Relaxed structures: Fm-3m Cu(110) on Cc Cu2GeS3(010)

4 cells of Cu(110) on 1 of Cu2GeS3(010), with [1-11] along [100]; the film is strained by +4.2% and +3.4% in the plane and −2.1% along its normal. The learned potential PET-MAD placed the film on the substrate, for up to three pairs of terminations. DFT then relaxed up to 6 Å on each side of the interface, with the rest of the substrate held and the rest of the film rigid, and the same atoms of each slab alone.

The interface (Cu56Ge8S24), relaxed in r2SCAN+rVV10:
88
Lattice="6.4006 0 0 2.0957 6.0674 0 0 0 48" pbc="T T F"
S 4.347 5.29 7.384
S 6.481 2.336 7.477
Ge 4.618 3.259 8.064
Cu 0.426 0.239 8.171
S 3.253 2.242 9.432
Cu 5.266 6.007 9.375
Cu 1.083 2.986 9.455
S 7.461 5.287 9.525
Cu 4.253 3.042 11.334
S 4.297 5.325 11.334
Ge 2.177 5.94 11.304
S 6.411 2.219 11.35
S 3.251 2.277 13.223
S 7.448 5.258 13.201
Cu 5.296 6.067 13.23
Ge 1.139 2.917 13.256
S 6.424 2.263 15.042
Cu 4.281 3.032 15.096
S 4.271 5.297 15.103
Cu 2.129 6.066 15.05
S 3.2 2.224 16.944
Cu 1.048 3.033 16.916
S 7.499 5.311 16.923
Ge 5.387 5.951 16.89
S 6.451 2.277 18.808
Ge 4.34 2.917 18.841
S 4.248 5.258 18.786
Cu 2.096 6.067 18.815
S 3.224 2.263 20.627
Cu 5.329 6.066 20.635
Cu 1.081 3.032 20.681
S 7.472 5.297 20.689
S 6.4 2.224 22.53
Cu 4.249 3.033 22.501
S 4.299 5.311 22.508
Ge 2.187 5.951 22.475
S 3.245 2.24 24.342
Ge 1.146 2.91 24.435
S 7.429 5.254 24.35
Cu 5.278 6.039 24.435
Cu 0.096 0.027 26.101
Cu 4.331 3.062 26.117
S 6.453 2.287 26.252
S 4.271 5.284 26.304
S 3.326 2.188 27.969
S 7.449 5.396 27.952
Cu 1.261 3.132 28.055
Ge 5.109 5.885 28.325
Cu 0.058 0.068 29.744
Cu 2.11 1.567 29.844
Cu 4.383 3 29.752
Cu 6.464 4.452 29.84
Cu 4.332 5.327 30.84
Cu 4.365 0.781 31
Cu 6.474 2.287 30.968
Cu 2.215 3.816 30.955
Cu 0.14 0.025 32.16
Cu 2.232 1.546 32.228
Cu 4.365 3.09 32.166
Cu 6.483 4.577 32.224
Cu 4.393 0.8 33.42
Cu 6.499 2.305 33.44
Cu 2.232 3.83 33.415
Cu 4.356 5.346 33.397
Cu 0.128 0.035 34.63
Cu 2.253 1.552 34.648
Cu 4.369 3.077 34.632
Cu 6.495 4.595 34.647
Cu 4.388 0.798 35.874
Cu 6.512 2.315 35.874
Cu 2.236 3.832 35.874
Cu 4.36 5.349 35.874
Cu 0.127 0.041 37.091
Cu 2.251 1.558 37.091
Cu 4.375 3.074 37.091
Cu 6.499 4.591 37.091
Cu 4.392 0.802 38.287
Cu 6.516 2.319 38.287
Cu 2.24 3.835 38.287
Cu 4.364 5.352 38.287
Cu 0.127 0.04 39.59
Cu 2.252 1.557 39.59
Cu 4.376 3.074 39.59
Cu 6.5 4.591 39.59
Cu 4.388 0.798 40.654
Cu 6.512 2.314 40.654
Cu 2.236 3.831 40.654
Cu 4.36 5.348 40.654

The strained slab of Fm-3m Cu(110) alone (Cu40), relaxed in r2SCAN+rVV10:
40
Lattice="6.4006 0 0 2.0957 6.0674 0 0 0 24" pbc="T T F"
Cu 0.129 0.043 6.59
Cu 2.253 1.56 6.59
Cu 4.377 3.077 6.59
Cu 6.501 4.594 6.59
Cu 4.391 0.802 7.649
Cu 6.516 2.318 7.649
Cu 2.239 3.835 7.649
Cu 4.363 5.352 7.649
Cu 0.129 0.043 8.954
Cu 2.253 1.56 8.954
Cu 4.377 3.077 8.954
Cu 6.501 4.593 8.954
Cu 4.39 0.801 10.155
Cu 6.514 2.318 10.155
Cu 2.238 3.834 10.155
Cu 4.362 5.351 10.155
Cu 0.128 0.042 11.384
Cu 2.252 1.559 11.384
Cu 4.376 3.076 11.384
Cu 6.5 4.593 11.384
Cu 4.39 0.801 12.609
Cu 6.514 2.318 12.609
Cu 2.237 3.834 12.609
Cu 4.362 5.351 12.609
Cu 0.129 0.043 13.827
Cu 2.253 1.56 13.827
Cu 4.377 3.077 13.827
Cu 6.501 4.593 13.827
Cu 4.394 0.804 15.023
Cu 6.518 2.321 15.023
Cu 2.241 3.838 15.023
Cu 4.365 5.354 15.023
Cu 0.129 0.043 16.325
Cu 2.253 1.559 16.325
Cu 4.377 3.076 16.325
Cu 6.501 4.593 16.325
Cu 4.39 0.8 17.389
Cu 6.514 2.317 17.389
Cu 2.237 3.833 17.389
Cu 4.362 5.35 17.389
